Relaxed crystal structures

Ni5PdAl2 (P4/mmm), relaxed in r2SCAN:
{"group": "P4/mmm", "cell": {"a": 3.58, "c": 7.231}, "sites": [["Al", "1a", 0, 0, 0], ["Al", "1b", 0, 0, 0.5], ["Pd", "1c", 0.5, 0.5, 0], ["Ni", "1d", 0.5, 0.5, 0.5], ["Ni", "4i", 0, 0.5, 0.2631]]}

Ni5PdAl2 (P4/mmm), relaxed in r2SCAN:
{"group": "P4/mmm", "cell": {"a": 5.076, "c": 3.603}, "sites": [["Pd", "1a", 0, 0, 0], ["Ni", "1c", 0.5, 0.5, 0], ["Al", "2f", 0, 0.5, 0], ["Ni", "4k", 0.2581, 0.2581, 0.5]]}

Co4PdGa2Al3 (P4/mmm), relaxed in r2SCAN:
{"group": "P4/mmm", "cell": {"a": 2.867, "c": 14.729}, "sites": [["Pd", "1a", 0, 0, 0], ["Ga", "2h", 0.5, 0.5, 0.1171], ["Co", "2g", 0, 0, 0.2101], ["Al", "2h", 0.5, 0.5, 0.3094], ["Co", "2g", 0, 0, 0.404], ["Al", "1d", 0.5, 0.5, 0.5]]}

Hf2Ni3PdAl2 (Pn-3m), relaxed in r2SCAN:
{"group": "Pn-3m", "origin": 2, "cell": {"a": 6.143}, "sites": [["Pd", "2a", 0.25, 0.25, 0.25], ["Al", "4b", 0, 0, 0], ["Hf", "4c", 0.5, 0.5, 0.5], ["Ni", "6d", 0.25, 0.75, 0.75]]}

Ni7PdAl2 (P4/m), relaxed in r2SCAN:
{"group": "P4/m", "cell": {"a": 7.973, "c": 3.581}, "sites": [["Pd", "1a", 0, 0, 0], ["Pd", "1c", 0.5, 0.5, 0], ["Al", "4j", 0.1954, 0.3984, 0], ["Ni", "4j", 0.3026, 0.1012, 0], ["Ni", "2f", 0, 0.5, 0.5], ["Ni", "4k", 0.0999, 0.2038, 0.5], ["Ni", "4k", 0.3967, 0.2932, 0.5]]}

Ni13Pd2Al4Si (P4/m), relaxed in r2SCAN:
{"group": "P4/m", "cell": {"a": 7.985, "c": 3.56}, "sites": [["Si", "1a", 0, 0, 0], ["Ni", "1c", 0.5, 0.5, 0], ["Al", "4j", 0.2048, 0.4031, 0], ["Ni", "4j", 0.2847, 0.1019, 0], ["Pd", "2f", 0, 0.5, 0.5], ["Ni", "4k", 0.0968, 0.1917, 0.5], ["Ni", "4k", 0.3923, 0.306, 0.5]]}

TaNi13Pd2Al4 (P4/m), relaxed in r2SCAN:
{"group": "P4/m", "cell": {"a": 8.058, "c": 3.588}, "sites": [["Ta", "1a", 0, 0, 0], ["Ni", "1c", 0.5, 0.5, 0], ["Al", "4j", 0.2073, 0.3985, 0], ["Ni", "4j", 0.2963, 0.1052, 0], ["Pd", "2f", 0, 0.5, 0.5], ["Ni", "4k", 0.1031, 0.1986, 0.5], ["Ni", "4k", 0.3991, 0.306, 0.5]]}

TaNi13Pd2Al4 (P42/m), relaxed in r2SCAN:
{"group": "P4_2/m", "cell": {"a": 8.009, "c": 7.263}, "sites": [["Ta", "2e", 0, 0, 0.25], ["Ni", "2f", 0.5, 0.5, 0.25], ["Al", "8k", 0.2087, 0.399, 0.2566], ["Ni", "8k", 0.3119, 0.0989, 0.2499], ["Ni", "2c", 0, 0.5, 0], ["Ni", "2d", 0, 0.5, 0.5], ["Pd", "4j", 0.1084, 0.2067, 0], ["Ni", "4j", 0.7929, 0.108, 0], ["Ni", "4j", 0.4121, 0.3025, 0], ["Ni", "4j", 0.7025, 0.4095, 0]]}

WNi13Pd2Al4 (P4/m), relaxed in r2SCAN:
{"group": "P4/m", "cell": {"a": 8.041, "c": 3.575}, "sites": [["W", "1a", 0, 0, 0], ["Ni", "1c", 0.5, 0.5, 0], ["Al", "4j", 0.2075, 0.4002, 0], ["Ni", "4j", 0.2918, 0.1041, 0], ["Pd", "2f", 0, 0.5, 0.5], ["Ni", "4k", 0.1002, 0.1952, 0.5], ["Ni", "4k", 0.3971, 0.3059, 0.5]]}

TaNi13Pd2Al4 (P4/mmm), relaxed in r2SCAN:
{"group": "P4/mmm", "cell": {"a": 3.597, "c": 18.015}, "sites": [["Ta", "1a", 0, 0, 0], ["Ni", "1c", 0.5, 0.5, 0], ["Ni", "4i", 0, 0.5, 0.1001], ["Al", "2g", 0, 0, 0.198], ["Ni", "2h", 0.5, 0.5, 0.1964], ["Ni", "4i", 0, 0.5, 0.2913], ["Al", "2g", 0, 0, 0.396], ["Pd", "2h", 0.5, 0.5, 0.3956], ["Ni", "2e", 0, 0.5, 0.5]]}

TaNi13Pd2Al4 (C2/m), relaxed in r2SCAN:
{"group": "C2/m", "cell": {"a": 15.336, "b": 5.079, "c": 6.232, "beta": 106.19}, "sites": [["Ta", "2a", 0, 0, 0], ["Al", "4i", 0.1956, 0, 0.7971], ["Al", "4i", 0.4009, 0, 0.6059], ["Pd", "4i", 0.3003, 0, 0.1964], ["Ni", "4i", 0.101, 0, 0.4064], ["Ni", "2b", 0, 0.5, 0], ["Ni", "8j", 0.147, 0.2513, 0.1075], ["Ni", "8j", 0.5467, 0.2505, 0.6969], ["Ni", "4f", 0.25, 0.25, 0.5]]}
